Relaxed crystal structures

MgMnTe2 (P-4m2), relaxed in r2SCANh:
{"group": "P-4m2", "cell": {"a": 4.525, "c": 6.404}, "sites": [["Mg", "1a", 0, 0, 0], ["Mn", "1c", 0.5, 0.5, 0.5], ["Te", "2g", 0, 0.5, 0.255]]}

Mg3MnTe4 (Pmm2), relaxed in r2SCAN:
{"group": "Pmm2", "cell": {"a": 4.558, "b": 9.1, "c": 6.426}, "sites": [["Mg", "1a", 0, 0, 0], ["Mg", "2h", 0.5, 0.2525, 0.501], ["Mn", "1b", 0, 0.5, 1.0017], ["Te", "1c", 0.5, 0, 0.7486], ["Te", "1d", 0.5, 0.5, 0.7597], ["Te", "2g", 0, 0.2534, 0.2482]]}
